Relaxed structures: amorphous Sb27Ge18Te55

A learned potential made each cell by melting and quenching, and DFT then relaxed it at 0 K.

A cell of the glass, with its volume free (Ge18Sb26Te54), relaxed in r2SCAN+rVV10:
98
Lattice="14.8485 0 0 0 14.8485 0 0 0 14.8485" pbc="T T T"
Ge 14.239 2.357 0.088
Sb 8.575 6.999 0.506
Te 7.134 11.293 0.491
Te 3.762 13.085 0.465
Ge 13.489 13.494 0.578
Te 4.052 2.427 0.836
Te 14.509 11.105 0.816
Ge 10.07 0.531 0.882
Sb 1.192 6.025 0.917
Te 11.032 13.039 1.525
Te 7.49 0.423 1.637
Sb 12.478 8.714 1.662
Te 7.129 4.255 1.899
Te 11.223 2.522 2.131
Te 4.063 6.993 2.07
Te 0.213 3.732 2.271
Te 0.1 14.696 2.52
Sb 2.096 12.333 2.696
Sb 8.151 12.744 2.753
Te 7.89 8.305 2.949
Te 11.451 6.224 2.95
Te 4.691 10.535 3.222
Te 0.201 8.377 3.689
Sb 8.384 2.484 3.823
Sb 6.217 6.157 3.809
Te 11.28 10.203 3.751
Te 3.646 14.505 3.807
Ge 2.613 7.387 4.235
Sb 13.873 5.894 4.59
Sb 5.833 12.573 4.748
Sb 13.282 13.401 4.774
Ge 10.247 7.889 4.878
Te 2.407 5.005 5.186
Te 5.893 2.055 5.25
Te 12.396 2.959 5.559
Ge 3.591 9.135 5.723
Te 9.663 14.777 5.678
Te 8.894 4.791 5.757
Te 0.811 12.249 5.864
Te 8.089 10.709 6.099
Ge 2.458 14.325 6.155
Te 1.048 1.68 6.354
Ge 13.402 0.713 6.496
Te 12.511 7.544 6.656
Te 5.642 7.812 6.749
Ge 7.139 0.275 7.033
Ge 6.504 4.012 7.145
Te 4.034 11.465 7.183
Te 12.106 11.594 7.151
Ge 9.614 12.617 7.151
Te 1.43 8.408 7.353
Sb 10.57 3.497 7.664
Sb 2.699 5.903 8.042
Ge 6.322 10.1 8.133
Te 4.153 14.273 8.178
Te 8.754 7.438 8.459
Te 3.814 2.955 8.577
Te 0.191 4.603 8.565
Sb 11.259 6.151 8.844
Te 7.755 2.258 8.868
Te 12.73 0.53 9.033
Ge 1.286 2.072 9.142
Ge 13.119 12.755 9.328
Te 8.83 13.459 9.479
Te 0.843 12.186 9.571
Ge 1.919 9.266 9.889
Sb 10.513 9.596 10.072
Sb 5.607 5.557 10.153
Te 14.183 8.45 10.241
Ge 5.44 1.713 10.395
Sb 8.039 10.947 10.737
Te 3.13 6.775 11.076
Sb 5.2 13.403 11.119
Sb 7.389 7.61 11.244
Te 12.581 3.827 11.274
Sb 0.026 5.618 11.352
Te 11.854 11.829 11.494
Te 4.431 10.718 11.72
Te 3.001 0.209 11.84
Te 9.495 5.899 11.996
Te 5.941 3.676 12.176
Ge 11.303 7.94 12.252
Sb 1.055 12.115 12.447
Sb 13.899 10.01 12.671
Te 1.141 3.13 12.816
Te 7.128 14.567 12.775
Te 14.134 14.352 12.98
Te 10.404 1.34 13.266
Sb 8.813 12.354 13.315
Ge 12.679 4.061 13.91
Te 6.073 7.365 13.975
Te 1.798 8.758 14.005
Sb 3.197 4.617 14.076
Te 13.666 6.524 14.143
Sb 4.296 9.948 14.439
Te 10.237 9.218 14.47
Sb 2.228 0.565 14.603
Sb 10.127 3.845 14.626

A cell of the glass, with its volume free (Ge18Sb28Te56), relaxed in r2SCAN+rVV10:
102
Lattice="15.12 0 0 0 15.12 0 0 0 15.12" pbc="T T T"
Ge 6.961 11.872 0.042
Te 9.551 7.815 0.616
Ge 10.859 10.118 0.774
Te 3.531 3.293 0.968
Sb 5.861 7.987 0.96
Sb 7.766 4.463 1.101
Ge 11.275 2.335 1.295
Te 9.391 12.288 1.309
Sb 1.669 14.128 1.311
Te 5.996 15.091 1.516
Sb 0.424 1.645 1.571
Te 0.387 5.204 1.575
Te 3.111 8.057 1.587
Ge 3.445 10.757 1.849
Ge 5.877 2.586 1.899
Te 12.929 0.445 2.118
Te 6.193 10.595 2.278
Ge 14.454 12.811 2.296
Te 0.23 10.281 2.697
Te 6.564 6.16 3.04
Sb 12.023 9.42 3.114
Sb 2.75 4.999 3.178
Sb 3.85 14.22 3.201
Te 10.123 3.261 3.457
Te 13.649 5.499 3.57
Te 9.17 8.793 3.617
Te 12.02 11.928 4.322
Te 5.803 2.863 4.543
Sb 12.735 2.926 4.633
Te 1.536 2.825 4.684
Ge 3.705 1.322 4.829
Te 7.756 13.201 4.936
Sb 10.507 6.445 5.003
Te 3.473 10.382 5.13
Ge 0.939 11.187 5.052
Ge 8.737 0.619 5.222
Te 0.749 13.82 5.163
Te 1.077 7.19 5.439
Sb 9.648 10.785 5.767
Te 11.321 15.101 6.028
Te 8.208 5.2 6.274
Sb 4.226 12.953 6.38
Te 12.435 4.78 6.769
Te 11.265 8.495 6.796
Te 6.804 9.849 6.878
Sb 14.654 9.928 6.978
Te 3.805 0.768 7.428
Sb 1.656 4.965 7.35
Te 4.37 6.046 7.452
Sb 2.247 8.849 7.463
Sb 6.881 12.608 7.616
Te 8.015 0.924 7.807
Sb 6.038 2.973 7.809
Sb 0.924 14.126 8.053
Te 14.366 1.555 8.181
Sb 9.897 4.028 8.296
Te 13.892 12.303 8.395
Sb 11.619 1.222 8.49
Sb 8.678 7.937 8.491
Te 9.928 12.112 8.57
Te 2.993 12.126 8.771
Te 0.612 6.847 9.25
Te 2.447 3.257 10.05
Te 10.618 6.185 9.957
Ge 4.539 6.706 10.004
Te 7.431 3.995 10.203
Te 12.298 9.125 10.151
Ge 6.985 6.624 10.284
Ge 4.099 14.395 10.299
Te 4.234 9.295 10.36
Sb 9.579 9.992 10.402
Sb 10.979 14.274 10.799
Ge 15.114 1.975 10.947
Ge 2.419 5.707 10.854
Te 8.726 0.859 11.144
Te 13.566 4.219 11.094
Te 5.96 12.595 11.104
Sb 13.209 11.458 11.407
Te 0.576 10.079 11.701
Te 1.812 14.017 11.711
Te 5.167 1.455 12.098
Sb 14.431 7.43 12.211
Te 12.849 0.465 12.631
Sb 11.493 2.971 12.623
Ge 7.562 7.105 12.682
Te 9.869 12.592 12.911
Sb 7.051 14.49 12.88
Te 10.121 6.924 13.075
Sb 4.387 8.928 13.195
Te 7.135 9.768 13.187
Te 1.848 6.486 13.262
Sb 2.872 0.485 13.807
Te 0.652 2.289 13.876
Ge 12.377 10.381 13.912
Te 6.082 5.406 14.096
Te 3.425 11.445 14.201
Ge 0.792 10.226 14.509
Te 14.102 12.356 14.708
Te 13.596 8.137 14.811
Ge 11.046 14.1 14.842
Te 9.423 1.231 14.954
Te 12.438 4.174 15.014

A cell of the glass, with its volume free (Ge18Sb26Te54), relaxed in r2SCAN+rVV10:
98
Lattice="14.8166 0 0 0 14.8166 0 0 0 14.8166" pbc="T T T"
Te 4.488 0.996 0.436
Sb 2.951 3.42 0.358
Ge 14.523 6.756 0.489
Te 8.235 2.544 0.619
Ge 7.513 5.162 0.771
Sb 11.178 8.239 0.877
Te 14.702 10.125 1.639
Sb 2.772 8.847 1.751
Te 5.605 7.731 2.044
Sb 7.94 11.13 2.151
Sb 2.615 14.329 2.234
Sb 13.484 14.108 2.391
Te 0.761 1.727 2.499
Sb 11.092 2.776 2.481
Te 11.427 11.89 2.542
Te 5.345 12.156 2.469
Sb 13.486 7.812 2.714
Sb 9.122 13.74 2.811
Te 4.789 3.681 3.007
Ge 7.8 5.312 3.447
Te 1.896 6.629 3.566
Te 12.947 4.7 3.679
Te 9.679 7.355 3.674
Ge 4.536 6.181 3.792
Te 11.757 0.592 4.22
Te 0.535 12.657 4.209
Te 8.976 3.075 4.332
Te 4.196 0.361 4.829
Te 3.337 9.748 5.122
Ge 1.193 2.076 5.161
Te 7.681 10.075 5.183
Ge 3.671 2.903 5.307
Ge 11.194 5.899 5.296
Sb 5.883 12.3 5.334
Te 7.948 14.213 5.367
Sb 12.19 9.792 5.486
Sb 6.405 6.102 5.743
Sb 0.877 8.39 5.874
Sb 9.95 11.582 6.167
Te 13.726 2.902 6.311
Sb 1.469 14.428 6.259
Te 12.737 7.385 6.865
Sb 5.794 3.59 7.03
Te 2.18 6.177 7.12
Sb 9.512 4.813 7.209
Te 13.184 11.859 7.187
Sb 3.258 11.283 7.584
Te 10.104 1.439 7.742
Te 13.819 0.44 7.753
Te 5.004 9 7.78
Te 8.956 7.546 7.98
Ge 0.05 5.015 8.601
Te 1.067 9.731 8.594
Sb 3.822 0.269 8.678
Te 6.178 13.472 8.751
Te 9.42 11.358 8.938
Te 1.472 2.764 9.038
Te 5.099 5.253 9.172
Ge 2.903 7.719 9.211
Te 11.465 4.763 9.283
Sb 7.792 1.412 9.421
Ge 11.988 11.161 9.48
Ge 11.374 14.812 9.689
Ge 10.551 7.122 10.015
Te 12.744 8.66 9.999
Te 1.933 13.528 10.189
Te 6.26 9.294 10.293
Ge 4.035 11.754 10.582
Te 4.864 1.55 11.03
Sb 3.12 3.946 11.003
Te 12.572 2.028 11.12
Te 0.785 6.194 11.096
Te 8.384 3.831 11.356
Te 13.132 12.414 11.536
Te 9.068 14.708 11.477
Sb 8.807 7.298 12.138
Sb 4.416 8.138 12.117
Te 2.282 10.082 12.065
Sb 12.973 5.812 12.25
Ge 7.616 11.115 12.42
Te 10.067 9.763 12.501
Ge 13.74 0.137 12.644
Ge 10.206 2.135 12.723
Sb 2.919 0.054 12.863
Te 1.169 2.339 13.049
Te 5.065 12.672 12.972
Ge 6.715 2.591 13.169
Te 13.368 8.382 13.584
Te 5.15 4.759 13.784
Te 6.389 9.182 13.947
Te 10.12 5.917 14.359
Ge 3.241 11.171 14.396
Sb 11.175 12.27 14.405
Te 8.341 12.834 14.52
Te 2.223 6.906 14.565
Te 1.222 13.083 14.648
Te 11.754 0.245 14.653
Te 13.597 4.415 14.667

A cell of the glass, with its volume free (Ge18Sb28Te56), relaxed in r2SCAN+rVV10:
102
Lattice="15.0738 0 0 0 15.0738 0 0 0 15.0738" pbc="T T T"
Te 3.554 4.583 0.115
Sb 3.702 8.549 0.126
Te 12.747 0.214 0.174
Sb 11.393 5.167 0.233
Sb 0.74 14.531 0.211
Te 14.058 8.397 0.512
Sb 5.259 1.446 0.784
Sb 9.705 9.099 0.935
Ge 13.744 10.962 0.947
Te 7.715 6.866 1.184
Te 5.324 10.489 1.401
Te 1.271 2.483 1.489
Ge 1.391 8.352 1.698
Sb 11.179 13.325 1.904
Te 6.593 14.401 2.259
Ge 3.19 0.974 2.437
Ge 13.547 6.259 2.49
Te 6.524 3.408 2.584
Te 2.548 13.544 2.642
Ge 10.732 3.619 2.807
Te 8.94 11.045 2.981
Ge 6.642 8.757 3.081
Te 4.498 7.068 3.165
Te 13.529 12.306 3.195
Te 1.601 10.366 3.336
Te 1.03 6.321 3.359
Ge 7.42 1.263 3.74
Te 9.429 5.637 3.983
Te 10.059 1.191 4.077
Te 12.384 8.263 4.117
Te 13.047 3.863 4.193
Sb 14.728 1.457 4.396
Sb 3.927 4.123 4.718
Te 3.393 1.357 5.016
Sb 3.292 8.743 5.108
Te 5.508 10.571 5.176
Sb 10.667 10.812 5.345
Sb 4.199 13.148 5.284
Sb 14.661 8.685 5.793
Te 13.05 14.732 5.788
Ge 11.147 6.588 5.893
Sb 6.489 4.373 6.151
Te 6.769 1.08 6.278
Te 1.683 12.253 6.253
Te 9.413 8.643 6.643
Te 8.919 12.673 6.69
Ge 0.35 2.554 6.797
Sb 9.571 1.177 6.94
Te 5.828 7.103 6.915
Te 2.078 4.552 6.967
Te 9.635 3.968 7.453
Te 13.379 10.599 7.542
Sb 14.74 6.451 7.735
Te 13.188 3.417 7.831
Ge 14.649 13.744 7.862
Sb 7.02 11.117 8.16
Te 5.048 13.172 8.281
Te 1.868 8.204 8.415
Ge 3.07 11.118 8.374
Te 1.046 0.854 8.682
Te 5.62 3.539 8.787
Te 12.324 7.063 9.314
Sb 11.308 9.687 9.325
Ge 5.463 6.313 9.416
Te 12.236 13.521 9.418
Sb 8.317 3.721 9.942
Te 8.204 6.683 9.941
Ge 0.044 9.617 10.132
Ge 14.032 2.461 10.171
Te 8.667 0.598 10.254
Te 1.313 12.004 10.321
Sb 8.411 12.264 10.479
Sb 11.512 0.846 10.824
Te 0.762 4.587 10.84
Ge 3.18 7.133 10.808
Te 4.9 9.277 11
Te 11.653 4.183 11.222
Te 3.959 2.308 11.743
Ge 13.597 12.791 11.74
Sb 2.992 14.706 11.744
Te 12.838 10.213 11.783
Te 9.101 9.955 11.951
Te 6.108 12.869 12.014
Sb 13.707 6.033 12.12
Te 1.2 8.375 12.444
Te 0.346 0.473 12.57
Ge 8.433 6.443 12.619
Sb 7.095 0.378 12.726
Te 4.937 5.452 12.876
Sb 3.086 10.401 12.996
Ge 11.601 14.119 13.073
Sb 1.729 3.143 13.401
Te 8.069 3.893 13.399
Te 10.86 7.286 13.39
Sb 10.737 2.892 13.601
Sb 6.424 7.808 13.879
Te 0.435 11.812 14.316
Sb 7.742 10.614 14.398
Te 3.62 14.011 14.413
Te 9.228 14.696 14.403
Te 14.141 4.696 14.713
Te 11.449 11.469 14.817

A cell of the glass, with its volume free (Ge18Sb26Te54), relaxed in r2SCAN+rVV10:
98
Lattice="14.855 0 0 0 14.855 0 0 0 14.855" pbc="T T T"
Te 2.332 13.095 0.057
Sb 5.614 11.348 0.247
Te 13.113 8.147 0.339
Te 7.685 9.45 0.27
Te 13.661 0.404 0.663
Ge 1.163 4.672 0.673
Te 10.227 1.819 1.056
Sb 14.769 12.089 1.144
Te 6.35 1.987 1.298
Sb 0.784 9.244 1.372
Te 2.281 2.297 1.67
Ge 5.044 4.254 1.706
Te 13.563 4.367 1.943
Te 6.46 6.447 2.047
Te 11.331 11.314 2.134
Te 3.855 10.176 2.222
Te 7.015 12.747 2.313
Ge 12.061 8.831 2.616
Te 2.179 6.232 2.768
Te 9.839 7.414 2.766
Ge 8.471 10.176 2.83
Ge 14.807 1.608 2.953
Sb 10.637 3.988 3.233
Sb 3.656 14.4 3.179
Ge 3.46 3.759 3.675
Ge 4.755 7.565 4.066
Te 14.205 8.946 4.146
Te 1.031 14.097 4.201
Te 10.789 14.428 4.238
Ge 14.685 6.19 4.288
Te 7.972 4.162 4.408
Sb 4.973 12.042 4.466
Sb 7.986 0.399 4.626
Sb 12.141 1.995 4.746
Te 4.68 1.351 5.084
Te 6.782 9.149 5.088
Te 0.915 3.264 5.374
Sb 9.089 7.308 5.588
Te 11.702 5.508 5.725
Te 4.958 5.254 5.924
Te 2.457 8.864 6.042
Te 10.472 9.745 6.097
Te 7.482 12.891 6.052
Te 13.293 12.118 6.424
Ge 1.082 6.667 6.489
Ge 10.5 12.736 6.461
Sb 1.909 0.919 6.714
Sb 8.347 2.513 6.669
Ge 2.568 4.743 6.939
Sb 11.15 3.147 7.197
Te 3.353 12.664 7.191
Sb 13.198 9.326 7.306
Te 13.98 0.677 7.757
Te 14.207 6.27 8.411
Sb 5.959 6.905 8.429
Sb 3.168 10.191 8.468
Ge 14.385 12.98 8.728
Te 10.335 14.526 8.655
Te 2.858 2.966 8.824
Te 6.486 0.752 9.116
Te 7.583 4.726 9.121
Te 10.017 6.923 9.25
Sb 7.802 13.105 9.286
Te 0.533 10.1 9.545
Ge 11.752 8.914 9.559
Ge 12.11 13.012 10.033
Sb 3.958 14.663 10.037
Te 3.738 6.423 10.125
Sb 14.533 2.216 10.268
Ge 0.718 7.481 10.453
Te 6.835 9.21 10.57
Te 10.522 10.97 10.642
Te 5.076 12.181 10.784
Te 11.792 2.026 11.123
Ge 6.103 3.944 11.292
Sb 12.424 5.203 11.395
Te 0.547 14.528 11.394
Te 13.138 8.026 11.66
Sb 9.013 7.75 11.811
Ge 4.817 8.098 12.007
Te 8.133 2.22 12.278
Te 7.551 12.945 12.336
Te 3.18 10.288 12.392
Sb 12.468 14.242 12.471
Te 4.154 1.176 12.58
Te 0.016 4.393 12.643
Te 7.035 6.02 12.828
Te 13.749 11.584 13.376
Te 1.654 8.166 13.555
Ge 6.518 0.492 13.711
Te 10.802 5.482 13.715
Te 10.003 13.429 13.942
Sb 1.321 0.731 13.996
Te 3.97 4.734 14.117
Sb 11.119 10.709 14.165
Sb 12.524 2.998 14.481
Sb 8.405 3.683 14.72
Sb 4.258 7.481 14.705

A cell of the glass, with its volume free (Ge18Sb28Te56), relaxed in r2SCAN+rVV10:
102
Lattice="15.0706 0 0 0 15.0706 0 0 0 15.0706" pbc="T T T"
Sb 7.689 11.627 0.014
Ge 6.819 3.012 0.089
Te 3.829 1.696 0.678
Te 15.008 10.571 0.829
Te 7.609 0.425 0.967
Te 9.434 3.811 1.031
Ge 5.099 14.372 1.078
Sb 9.952 12.921 1.357
Te 12.253 7.076 1.485
Sb 4.154 10.343 1.743
Sb 0.413 0.496 1.977
Te 8.338 6.232 2.005
Sb 12.881 3.85 2.097
Te 10.958 10.399 2.244
Sb 14.941 8.147 2.282
Te 6.851 9.529 2.269
Te 0.573 4.469 2.62
Te 3.01 7.979 2.79
Te 12.89 1.04 2.942
Sb 13.603 12.028 3.09
Ge 3.823 2.388 3.18
Sb 7.54 2.287 3.314
Te 4.588 4.824 3.441
Ge 10.443 6.771 3.45
Ge 1.438 2.265 3.685
Te 1.06 13.423 3.704
Te 7.989 12.815 4.03
Te 3.97 11.614 4.254
Te 11.665 4.73 4.626
Te 14.321 9.712 4.618
Te 5.295 0.873 4.773
Te 9.593 0.929 4.772
Sb 6.531 10.629 5
Ge 2.273 8.943 5.24
Te 0.567 6.658 5.367
Te 9.845 8.474 5.363
Te 7.592 4.501 5.563
Ge 14.067 14.956 5.749
Te 12.198 12.914 5.78
Ge 13.989 3.675 6.235
Sb 3.478 4.878 6.151
Te 1.492 2.412 6.322
Ge 7.601 14.312 6.263
Te 4.653 7.748 6.397
Sb 9.891 3.018 6.764
Ge 11.953 7.417 6.887
Sb 2.963 14.718 6.933
Ge 14.146 11.491 7.016
Sb 5.681 3.153 7.276
Te 5.155 12.61 7.273
Te 12.616 1.588 7.361
Sb 7.69 6.975 7.636
Ge 0.247 6.9 7.954
Te 0.312 13.84 8.008
Te 8.804 12.49 8.161
Ge 10.563 14.642 8.251
Sb 1.76 10.207 8.368
Te 13.616 4.996 8.499
Te 10.227 6.007 8.629
Te 12.413 9.689 8.623
Te 8.543 1.439 8.782
Te 4.051 0.974 9.131
Te 2.276 5.625 9.09
Sb 3.751 8.106 9.084
Te 6.134 5.182 9.42
Te 7.947 9.147 9.528
Sb 6.569 13.322 9.741
Sb 14.791 8.752 9.904
Sb 5.478 10.599 10.082
Te 0.196 2.064 10.298
Te 2.614 12.043 10.417
Te 11.952 14.229 10.567
Ge 8.396 4.14 10.726
Sb 10.38 7.827 10.965
Te 11.343 3.257 11.19
Sb 2.26 0.737 11.73
Sb 0.714 4.603 11.763
Sb 10.572 12.036 11.752
Sb 9.642 0.958 12.015
Te 12.822 6.708 12.048
Te 14.244 10.857 12.144
Te 3.298 3.519 12.355
Te 7.086 2.421 12.486
Sb 4.467 7.01 12.503
Te 8.786 6.118 12.619
Te 8.167 13.308 12.56
Sb 13.232 1.611 12.687
Sb 2.057 10.5 12.689
Te 5.279 9.75 12.856
Ge 11.22 4.893 13.47
Te 4.749 13.931 13.452
Te 0.382 14.385 13.464
Te 1.846 6.931 13.672
Ge 13.726 8.791 13.922
Te 9.174 9.511 13.875
Te 14.476 3.629 14.221
Te 11.885 12.626 14.232
Te 10.932 1.122 14.55
Sb 2.442 12.753 14.57
Ge 11.617 10.004 14.791
Ge 3.015 4.641 14.935
Te 5.453 5.947 14.909
